Relaxed structures: P63mc InN(10-10) on Pca21 Bi2MoO6(110)

5 cells of InN(10-10) on 1 of Bi2MoO6(110), with [0001] along [001]; the film is strained by −3.5% and −4.4% in the plane and +3.8% along its normal. The learned potential PET-MAD placed the film on the substrate, for up to three pairs of terminations. DFT then relaxed up to 6 Å on each side of the interface, with the rest of the substrate held and the rest of the film rigid, and the same atoms of each slab alone.

The interface (32 Bi, 80 In, 16 Mo, 80 N and 96 O atoms), relaxed in r2SCAN+rVV10:
304
Lattice="5.4732 0 0 0 17.0845 0 0 0 60.48" pbc="T T F"
O 0.697 9.064 7.524
O 3.95 1.252 7.866
O 3.897 10.589 8.032
Bi 2.597 7.65 8.115
Bi 2.861 15.904 8.185
O 0.594 2.971 8.335
O 0.784 16.944 8.572
Mo 5.38 1.454 8.833
O 1.363 6.086 8.76
Mo 5.331 9.983 8.789
O 4.263 14.313 8.823
O 1.613 14.321 8.914
O 3.959 6.139 8.983
Bi 2.696 4.416 9.495
O 0.618 11.402 9.585
Bi 2.899 12.709 9.691
O 1.978 8.911 9.782
O 4.657 8.853 10.034
O 3.302 16.394 10.225
O 1.846 1.679 10.253
Bi 0.114 15.009 10.361
O 4.658 1.554 10.499
Bi 5.405 6.489 10.58
O 4.232 4.694 11.307
O 1.545 4.79 11.279
Mo 2.803 0.761 11.37
O 3.235 7.248 11.425
Mo 2.844 9.025 11.402
O 1.617 13.361 11.449
O 4.356 13.387 11.363
O 3.429 10.749 11.474
Bi 0.113 11.794 12.211
O 1.579 17.007 12.332
Bi 5.464 3.138 12.385
O 3.255 2.133 12.49
O 1.462 9.11 12.49
O 4.285 16.804 12.851
Bi 2.745 5.552 13.01
O 0.512 6.678 13.096
O 4.203 8.818 13.122
Bi 2.813 14.094 13.209
O 0.602 14.977 13.726
O 1.545 3.982 13.968
O 1.613 12.45 14.038
O 4.35 12.475 13.964
O 4.282 3.95 14.064
Mo 0.102 8.211 14.058
Mo 0.102 16.736 14.052
O 0.512 1.454 14.219
Bi 2.755 2.344 14.792
O 0.602 9.807 14.867
O 2.032 7.604 14.995
Bi 2.813 10.823 14.991
O 2.032 16.649 15.165
O 4.769 7.452 15.447
Bi 0.076 13.278 15.621
O 4.769 16.496 15.617
O 3.339 14.294 15.746
Bi 0.018 4.673 15.82
O 3.249 5.562 16.394
O 1.545 3.067 16.548
O 4.282 3.034 16.644
Mo 2.839 7.365 16.561
O 1.613 11.626 16.649
O 4.35 11.651 16.574
Mo 2.839 15.89 16.555
O 3.339 9.124 16.887
Bi 0.076 10.007 17.404
O 3.249 0.339 17.516
O 1.467 15.283 17.49
Bi 0.018 1.394 17.601
O 1.467 7.279 17.672
O 4.203 15.068 18.126
Bi 2.755 3.869 18.198
O 0.512 4.924 18.282
O 4.203 7.063 18.308
Bi 2.813 12.34 18.394
O 0.602 13.223 18.911
O 4.35 10.721 19.149
O 1.545 2.228 19.154
O 4.282 2.196 19.25
Mo 0.102 6.457 19.244
O 1.613 10.696 19.224
Mo 0.102 14.982 19.238
O 0.512 16.785 19.404
Bi 2.755 0.59 19.978
O 0.602 8.053 20.052
O 2.032 5.85 20.181
Bi 2.813 9.069 20.177
O 2.032 14.895 20.351
O 4.769 5.697 20.633
Bi 0.076 11.524 20.807
O 4.769 14.742 20.803
O 3.339 12.54 20.932
Bi 0.018 2.919 21.006
O 3.249 3.808 21.579
O 1.545 1.313 21.734
Mo 2.839 5.611 21.746
Mo 2.839 14.135 21.74
O 4.282 1.28 21.83
O 1.613 9.872 21.835
O 4.35 9.897 21.76
O 3.339 7.37 22.072
Bi 0.058 8.246 22.582
O 1.41 13.492 22.64
O 1.456 5.523 22.839
O 3.256 15.556 22.774
Bi 0.05 16.845 22.999
O 4.169 13.192 23.289
Bi 2.791 2.089 23.389
O 0.469 3.203 23.368
Bi 2.844 10.556 23.525
O 4.186 5.358 23.553
O 0.635 11.426 24.063
O 4.417 9.046 24.309
Mo 0.142 13.207 24.261
Mo 0.099 4.664 24.388
O 1.524 0.592 24.51
O 4.194 0.56 24.507
O 1.669 8.954 24.527
O 0.421 14.974 24.603
O 2.049 3.816 25.307
O 0.738 6.132 25.268
O 2.123 13.143 25.342
Bi 2.944 7.391 25.494
Bi 2.859 16.246 25.468
O 4.783 3.81 25.77
Bi 0.175 9.818 25.987
O 4.933 12.887 25.97
O 3.473 10.796 26.099
Mo 3.048 12.465 26.641
O 4.617 8.102 26.743
Mo 2.969 3.878 26.789
O 4.543 16.534 27.026
O 3.493 5.606 27.149
Bi 0.191 1.252 27.159
O 3.445 2.182 27.332
O 1.909 7.987 27.394
Bi 0.189 14.801 27.525
O 3.496 14.059 27.639
O 1.843 16.875 27.551
Bi 0.174 6.485 27.731
O 1.914 11.978 27.914
O 1.696 3.957 28.037
In 2.974 0.934 29.233
N 5.131 1.035 29.343
In 2.854 7.832 29.344
N 4.993 11.268 29.422
N 4.96 7.683 29.523
N 4.911 4.507 29.623
N 5.218 14.743 29.65
In 2.937 11.246 29.712
In 3.074 14.65 29.702
In 2.855 4.405 29.871
In 0.141 2.749 30.53
In 0.095 9.517 30.461
N 2.279 2.509 30.607
N 2.23 9.469 30.569
In 0.194 12.874 30.628
N 2.434 16.43 30.593
In 0.297 16.53 30.635
N 2.176 6.231 30.667
N 2.321 12.988 30.74
In 0.042 6.11 30.854
N 5.045 2.675 32.637
In 2.879 9.51 32.637
N 5.022 9.533 32.593
In 2.904 2.641 32.665
In 2.833 6.139 32.745
N 5.064 12.96 32.698
In 2.962 16.388 32.68
N 5.1 16.391 32.66
In 2.93 12.951 32.78
N 4.957 6.122 32.866
In 0.18 1.005 33.815
N 2.316 0.969 33.83
In 0.143 4.354 33.819
N 2.287 4.365 33.797
In 0.133 7.886 33.822
N 2.267 7.861 33.835
In 0.151 11.216 33.787
N 2.297 11.205 33.814
In 0.191 14.675 33.803
N 2.33 14.697 33.822
In 2.902 0.988 35.873
N 5.04 0.991 35.862
In 2.902 4.405 35.873
N 5.04 4.407 35.862
In 2.902 7.822 35.873
N 5.04 7.824 35.862
In 2.902 11.239 35.873
N 5.04 11.241 35.862
In 2.902 14.655 35.873
N 5.04 14.658 35.862
In 0.165 2.698 36.99
N 2.303 2.698 37.001
In 0.165 6.114 36.99
N 2.303 6.115 37.001
In 0.165 9.531 36.99
N 2.303 9.532 37.001
In 0.165 12.948 36.99
N 2.303 12.949 37.001
In 0.165 16.365 36.99
N 2.303 16.366 37.001
N 5.04 2.699 39.045
N 5.04 6.116 39.045
N 5.04 9.533 39.045
N 5.04 12.95 39.045
N 5.04 16.367 39.045
In 2.902 2.696 39.056
In 2.902 6.113 39.056
In 2.902 9.53 39.056
In 2.902 12.947 39.056
In 2.902 16.364 39.056
In 0.165 0.989 40.173
N 2.303 0.99 40.183
In 0.165 4.406 40.173
N 2.303 4.407 40.183
In 0.165 7.823 40.173
N 2.303 7.824 40.183
In 0.165 11.24 40.173
N 2.303 11.241 40.183
In 0.165 14.657 40.173
N 2.303 14.658 40.183
In 2.902 0.988 42.239
N 5.04 0.991 42.227
In 2.902 4.405 42.239
N 5.04 4.407 42.227
In 2.902 7.822 42.239
N 5.04 7.824 42.227
In 2.902 11.239 42.239
N 5.04 11.241 42.227
In 2.902 14.655 42.239
N 5.04 14.658 42.227
In 0.165 2.698 43.356
N 2.303 2.698 43.366
In 0.165 6.114 43.356
N 2.303 6.115 43.366
In 0.165 9.531 43.356
N 2.303 9.532 43.366
In 0.165 12.948 43.356
N 2.303 12.949 43.366
In 0.165 16.365 43.356
N 2.303 16.366 43.366
In 2.902 2.696 45.422
N 5.04 2.699 45.41
In 2.902 6.113 45.422
N 5.04 6.116 45.41
In 2.902 9.53 45.422
N 5.04 9.533 45.41
In 2.902 12.947 45.422
N 5.04 12.95 45.41
In 2.902 16.364 45.422
N 5.04 16.367 45.41
In 0.165 0.989 46.539
N 2.303 0.99 46.549
In 0.165 4.406 46.539
N 2.303 4.407 46.549
In 0.165 7.823 46.539
N 2.303 7.824 46.549
In 0.165 11.24 46.539
N 2.303 11.241 46.549
In 0.165 14.657 46.539
N 2.303 14.658 46.549
In 2.888 0.986 48.613
N 5.027 0.986 48.586
In 2.888 4.403 48.613
N 5.027 4.403 48.586
In 2.888 7.819 48.613
N 5.027 7.82 48.586
In 2.888 11.236 48.613
N 5.027 11.237 48.586
In 2.888 14.653 48.613
N 5.027 14.654 48.586
In 0.181 2.694 49.667
N 2.311 2.694 49.744
In 0.181 6.111 49.667
N 2.311 6.111 49.744
In 0.181 9.528 49.667
N 2.311 9.528 49.744
In 0.181 12.945 49.667
N 2.311 12.945 49.744
In 0.181 16.362 49.667
N 2.311 16.362 49.744
N 5.016 2.691 51.751
N 5.016 6.108 51.751
N 5.016 9.525 51.751
N 5.016 12.942 51.751
N 5.016 16.358 51.751
In 2.896 2.69 51.858
In 2.896 6.107 51.858
In 2.896 9.524 51.858
In 2.896 12.94 51.858
In 2.896 16.357 51.858
In 0.352 0.983 52.646
In 0.352 4.399 52.646
In 0.352 7.816 52.646
In 0.352 11.233 52.646
In 0.352 14.65 52.646
N 2.361 0.981 52.963
N 2.361 4.398 52.963
N 2.361 7.815 52.963
N 2.361 11.231 52.963
N 2.361 14.648 52.963

The strained slab of P63mc InN(10-10) alone (80 In and 80 N atoms), relaxed in r2SCAN+rVV10:
160
Lattice="5.4732 0 0 0 17.0845 0 0 0 38.4" pbc="T T F"
N 5.11 0.982 7.446
N 5.11 4.399 7.446
N 5.11 7.816 7.446
N 5.11 11.233 7.445
N 5.11 14.65 7.445
In 3.085 0.982 7.716
In 3.085 4.399 7.716
In 3.084 7.816 7.715
In 3.084 11.233 7.715
In 3.085 14.65 7.715
In 0.17 2.691 8.547
In 0.17 6.108 8.547
In 0.17 9.525 8.547
In 0.17 12.942 8.547
In 0.17 16.358 8.547
N 2.293 2.691 8.647
N 2.293 6.108 8.647
N 2.293 9.525 8.647
N 2.293 12.942 8.647
N 2.293 16.358 8.647
In 2.93 2.691 10.723
N 5.061 2.692 10.664
In 2.93 6.108 10.723
N 5.061 6.108 10.664
In 2.93 9.525 10.723
N 5.061 9.525 10.664
In 2.93 12.942 10.723
N 5.061 12.942 10.664
In 2.93 16.359 10.723
N 5.061 16.359 10.664
In 0.166 0.983 11.789
N 2.307 0.983 11.817
In 0.166 4.4 11.789
N 2.307 4.399 11.817
In 0.166 7.817 11.789
N 2.307 7.816 11.817
In 0.166 11.234 11.789
N 2.307 11.233 11.817
In 0.166 14.651 11.789
N 2.307 14.65 11.817
In 2.912 0.982 13.866
N 5.051 0.984 13.854
In 2.912 4.398 13.866
N 5.051 4.401 13.854
In 2.912 7.815 13.866
N 5.051 7.818 13.854
In 2.912 11.232 13.866
N 5.051 11.235 13.854
In 2.912 14.649 13.866
N 5.051 14.652 13.854
In 0.176 2.691 14.983
N 2.314 2.692 14.993
In 0.176 6.108 14.983
N 2.314 6.109 14.993
In 0.176 9.525 14.983
N 2.314 9.526 14.993
In 0.176 12.942 14.983
N 2.314 12.943 14.993
In 0.176 16.359 14.983
N 2.314 16.36 14.993
In 2.912 2.69 17.048
N 5.051 2.693 17.037
In 2.912 6.107 17.048
N 5.051 6.11 17.037
In 2.912 9.524 17.048
N 5.051 9.527 17.037
In 2.912 12.941 17.048
N 5.051 12.944 17.037
In 2.912 16.358 17.048
N 5.051 16.36 17.037
In 0.176 0.983 18.166
N 2.314 0.984 18.176
In 0.176 4.4 18.166
N 2.314 4.401 18.176
In 0.176 7.817 18.166
N 2.314 7.817 18.176
In 0.176 11.233 18.166
N 2.314 11.234 18.176
In 0.176 14.651 18.166
N 2.314 14.651 18.176
In 2.912 0.982 20.231
N 5.051 0.984 20.22
In 2.912 4.398 20.231
N 5.051 4.401 20.22
In 2.912 7.815 20.231
N 5.051 7.818 20.22
In 2.912 11.232 20.231
N 5.051 11.235 20.22
In 2.912 14.649 20.231
N 5.051 14.652 20.22
In 0.176 2.691 21.349
In 0.176 6.108 21.349
In 0.176 9.525 21.349
In 0.176 12.942 21.349
In 0.176 16.359 21.349
N 2.314 2.692 21.359
N 2.314 6.109 21.359
N 2.314 9.526 21.359
N 2.314 12.943 21.359
N 2.314 16.36 21.359
In 2.912 2.69 23.414
N 5.051 2.693 23.402
In 2.912 6.107 23.414
N 5.051 6.11 23.402
In 2.912 9.524 23.414
N 5.051 9.527 23.402
In 2.912 12.941 23.414
N 5.051 12.944 23.402
In 2.912 16.358 23.414
N 5.051 16.36 23.402
In 0.176 0.983 24.531
N 2.314 0.984 24.541
In 0.176 4.4 24.531
N 2.314 4.401 24.541
In 0.176 7.817 24.531
N 2.314 7.817 24.541
In 0.176 11.233 24.531
N 2.314 11.234 24.541
In 0.176 14.651 24.531
N 2.314 14.651 24.541
In 2.899 0.979 26.605
N 5.038 0.98 26.578
In 2.899 4.396 26.605
N 5.038 4.397 26.578
In 2.899 7.813 26.605
N 5.038 7.814 26.578
In 2.899 11.23 26.605
N 5.038 11.231 26.578
In 2.899 14.647 26.605
N 5.038 14.648 26.578
In 0.192 2.688 27.659
N 2.321 2.688 27.736
In 0.192 6.105 27.659
N 2.321 6.105 27.736
In 0.192 9.522 27.659
N 2.321 9.522 27.736
In 0.192 12.939 27.659
N 2.321 12.939 27.736
In 0.192 16.356 27.659
N 2.321 16.356 27.736
N 5.027 2.684 29.743
N 5.027 6.101 29.743
N 5.027 9.518 29.743
N 5.027 12.935 29.743
N 5.027 16.352 29.743
In 2.907 2.683 29.85
In 2.907 6.1 29.85
In 2.907 9.517 29.85
In 2.907 12.934 29.85
In 2.907 16.351 29.85
In 0.363 0.976 30.638
In 0.363 4.393 30.638
In 0.363 7.81 30.638
In 0.363 11.227 30.638
In 0.363 14.644 30.638
N 2.372 0.974 30.955
N 2.372 4.391 30.955
N 2.372 7.808 30.955
N 2.372 11.225 30.955
N 2.372 14.642 30.955

The interface (32 Bi, 80 In, 16 Mo, 80 N and 96 O atoms), relaxed in r2SCAN+rVV10:
304
Lattice="5.4732 0 0 0 17.0845 0 0 0 60.48" pbc="T T F"
O 1.805 2.873 7.388
O 1.333 10.657 7.66
O 4.07 1.402 7.896
Bi 0.335 16.858 7.995
Bi 0.067 8.243 8.191
O 3.534 12.231 8.306
Mo 2.729 2.27 8.686
O 3.454 9.214 8.718
Mo 2.614 10.861 8.811
O 1.478 6.676 8.851
O 1.589 15.297 8.899
O 4.325 6.662 8.954
O 4.453 15.603 8.96
O 1.447 1.08 9.425
O 3.134 3.727 9.628
Bi 0.144 13.782 9.629
Bi 0.145 5.052 9.734
O 0.622 8.838 10.169
O 1.664 11.3 10.31
Bi 2.816 7.371 10.37
O 4.088 1.37 10.514
O 4.311 10.909 10.571
Bi 2.829 15.921 10.615
O 0.656 3.071 11.347
O 4.313 14.228 11.338
O 0.536 16.68 11.332
O 1.565 5.706 11.36
O 1.555 14.162 11.385
Mo 0.053 1.351 11.513
O 4.324 5.653 11.455
Mo 0.134 10.173 11.457
Bi 2.773 4.098 12.201
O 2.004 9.34 12.442
Bi 2.791 12.569 12.419
O 0.561 11.595 12.517
O 2.045 1.321 12.604
O 4.746 9.188 12.668
O 4.786 1.287 13.122
Bi 0.076 15.032 13.052
O 3.339 16.048 13.177
Bi 0.018 6.427 13.251
O 3.249 7.316 13.825
Mo 2.839 0.559 13.986
O 1.545 4.821 13.979
Mo 2.839 9.119 13.992
O 4.35 13.405 14.006
O 4.282 4.788 14.075
O 1.613 13.38 14.08
O 3.339 10.878 14.318
Bi 0.076 11.761 14.835
O 3.249 2.093 14.948
O 1.467 17.037 14.921
Bi 0.018 3.148 15.032
O 1.467 9.033 15.103
Bi 2.755 5.623 15.629
O 4.203 16.822 15.557
O 0.512 6.678 15.713
O 4.203 8.818 15.739
Bi 2.813 14.094 15.825
O 0.602 14.977 16.343
O 1.545 3.982 16.585
O 4.35 12.475 16.58
O 4.282 3.95 16.681
Mo 0.102 8.211 16.675
O 1.613 12.45 16.655
Mo 0.102 16.736 16.669
O 0.512 1.454 16.836
Bi 2.755 2.344 17.409
O 0.602 9.807 17.483
O 2.032 7.604 17.612
Bi 2.813 10.823 17.608
O 2.032 16.649 17.782
O 4.769 7.452 18.064
Bi 0.076 13.278 18.238
O 4.769 16.496 18.234
Bi 0.018 4.673 18.437
O 3.339 14.294 18.363
O 3.249 5.562 19.011
O 1.545 3.067 19.165
Mo 2.839 7.365 19.177
O 4.35 11.651 19.191
Mo 2.839 15.89 19.171
O 4.282 3.034 19.261
O 1.613 11.626 19.266
O 3.339 9.124 19.503
Bi 0.076 10.007 20.021
O 3.249 0.339 20.133
O 1.467 15.283 20.107
Bi 0.018 1.394 20.217
O 1.467 7.279 20.289
O 4.203 15.068 20.743
Bi 2.755 3.869 20.815
O 0.512 4.924 20.899
O 4.203 7.063 20.925
Bi 2.813 12.34 21.011
O 0.602 13.223 21.528
O 1.545 2.228 21.771
O 1.613 10.696 21.841
O 4.35 10.721 21.766
O 4.282 2.196 21.867
Mo 0.102 6.457 21.86
Mo 0.102 14.982 21.854
O 0.512 16.785 22.021
Bi 2.748 0.569 22.571
O 2.053 5.871 22.679
O 0.582 7.983 22.755
Bi 2.84 9.172 22.979
O 4.731 5.6 23.188
O 1.912 14.93 23.261
Bi 0.123 11.496 23.437
O 3.311 12.583 23.365
O 4.709 14.77 23.379
Bi 0.086 2.877 23.548
O 3.106 3.767 24.1
Mo 2.84 5.606 24.225
O 1.629 1.365 24.324
Mo 2.917 14.026 24.405
O 1.555 9.962 24.544
O 4.351 9.984 24.502
O 4.392 1.273 24.562
O 3.367 7.32 24.664
Bi 0.145 8.471 25.346
O 1.478 5.589 25.404
O 1.749 13.161 25.492
O 3.472 15.379 25.51
O 4.53 12.946 25.554
Bi 0.221 16.778 25.572
O 4.2 5.181 25.875
Bi 2.89 2.175 25.959
O 0.818 3.223 26.074
O 1.913 0.415 26.756
Mo 0.106 4.713 26.814
Mo 0.171 13.236 26.868
O 0.817 14.922 27.111
O 1.613 8.877 27.203
Bi 2.915 10.573 27.154
O 4.344 8.892 27.368
O 4.741 0.271 27.507
Bi 2.915 7.208 27.504
O 0.73 11.591 27.517
O 0.581 6.234 27.778
Bi 2.972 15.963 27.846
O 4.799 3.868 28.144
O 4.507 13.44 28.23
N 2.599 10.605 29.429
In 0.224 0.343 29.463
In 0.454 10.623 29.525
N 2.336 0.2 29.616
N 2.386 3.773 29.61
In 0.43 7.149 29.749
N 2.573 7.219 29.675
N 2.307 14.108 29.78
In 0.36 3.739 29.993
In 0.254 14.031 29.966
In 2.971 2.011 30.599
In 3.043 12.343 30.634
N 5.293 8.937 30.662
In 3.153 8.977 30.7
N 5.096 1.932 30.756
In 3.046 5.405 30.755
N 5.169 12.164 30.797
N 5.033 15.826 30.796
N 5.167 5.535 30.88
In 2.902 15.736 30.981
N 2.415 2.037 32.738
N 2.495 8.894 32.746
In 0.275 2 32.804
N 2.449 5.479 32.832
In 0.354 8.895 32.78
In 0.32 12.255 32.837
N 2.458 12.261 32.754
In 0.316 5.474 32.918
In 0.226 15.731 32.866
N 2.349 15.714 32.995
In 3.014 3.73 33.913
N 5.161 3.722 33.945
In 3.051 7.193 33.931
N 5.191 7.226 33.949
In 3.05 10.586 33.931
In 3.013 13.946 33.946
N 5.153 13.971 33.94
N 5.128 0.349 33.979
In 2.999 0.39 33.957
N 5.19 10.552 33.952
In 0.295 0.331 36.004
N 2.433 0.333 35.992
In 0.295 3.747 36.004
N 2.433 3.75 35.992
In 0.295 7.164 36.004
N 2.433 7.167 35.992
In 0.295 10.581 36.004
N 2.433 10.584 35.992
In 0.295 13.998 36.004
N 2.433 14.001 35.992
In 3.031 2.04 37.121
N 5.17 2.041 37.131
In 3.031 5.457 37.121
N 5.17 5.458 37.131
In 3.031 8.874 37.121
N 5.17 8.875 37.131
In 3.031 12.291 37.121
N 5.17 12.292 37.131
In 3.031 15.708 37.121
N 5.17 15.709 37.131
In 0.295 2.039 39.187
N 2.433 2.042 39.175
In 0.295 5.456 39.187
N 2.433 5.459 39.175
In 0.295 8.873 39.187
N 2.433 8.876 39.175
In 0.295 12.29 39.187
N 2.433 12.293 39.175
In 0.295 15.707 39.187
N 2.433 15.709 39.175
In 3.031 0.332 40.304
N 5.17 0.333 40.314
In 3.031 3.749 40.304
N 5.17 3.75 40.314
In 3.031 7.166 40.304
N 5.17 7.166 40.314
In 3.031 10.583 40.304
N 5.17 10.583 40.314
In 3.031 13.999 40.304
N 5.17 14 40.314
In 0.295 0.331 42.37
N 2.433 0.333 42.358
In 0.295 3.747 42.37
N 2.433 3.75 42.358
In 0.295 7.164 42.37
N 2.433 7.167 42.358
In 0.295 10.581 42.37
N 2.433 10.584 42.358
In 0.295 13.998 42.37
N 2.433 14.001 42.358
In 3.031 2.04 43.487
N 5.17 2.041 43.497
In 3.031 5.457 43.487
N 5.17 5.458 43.497
In 3.031 8.874 43.487
N 5.17 8.875 43.497
In 3.031 12.291 43.487
N 5.17 12.292 43.497
In 3.031 15.708 43.487
N 5.17 15.709 43.497
N 2.433 2.042 45.541
N 2.433 5.459 45.541
N 2.433 8.876 45.541
N 2.433 12.293 45.541
N 2.433 15.709 45.541
In 0.295 2.039 45.553
In 0.295 5.456 45.553
In 0.295 8.873 45.553
In 0.295 12.29 45.553
In 0.295 15.707 45.553
In 3.031 0.332 46.67
N 5.17 0.333 46.68
In 3.031 3.749 46.67
N 5.17 3.75 46.68
In 3.031 7.166 46.67
N 5.17 7.166 46.68
In 3.031 10.583 46.67
N 5.17 10.583 46.68
In 3.031 13.999 46.67
N 5.17 14 46.68
In 0.281 0.328 48.744
N 2.421 0.329 48.716
In 0.281 3.745 48.744
N 2.421 3.746 48.716
In 0.281 7.162 48.744
N 2.421 7.163 48.716
In 0.281 10.579 48.744
N 2.421 10.58 48.716
In 0.281 13.996 48.744
N 2.421 13.996 48.716
In 3.048 2.037 49.797
In 3.048 5.454 49.797
In 3.048 8.871 49.797
In 3.048 12.288 49.797
In 3.048 15.705 49.797
N 5.177 2.037 49.875
N 5.177 5.454 49.875
N 5.177 8.871 49.875
N 5.177 12.288 49.875
N 5.177 15.705 49.875
N 2.409 2.034 51.882
N 2.409 5.45 51.882
N 2.409 8.867 51.882
N 2.409 12.284 51.882
N 2.409 15.701 51.882
In 0.289 2.032 51.988
In 0.289 5.449 51.988
In 0.289 8.866 51.988
In 0.289 12.283 51.988
In 0.289 15.7 51.988
In 3.219 0.325 52.776
In 3.219 3.742 52.776
In 3.219 7.159 52.776
In 3.219 10.576 52.776
In 3.219 13.993 52.776
N 5.228 0.323 53.093
N 5.228 3.74 53.093
N 5.228 7.157 53.093
N 5.228 10.574 53.093
N 5.228 13.991 53.093
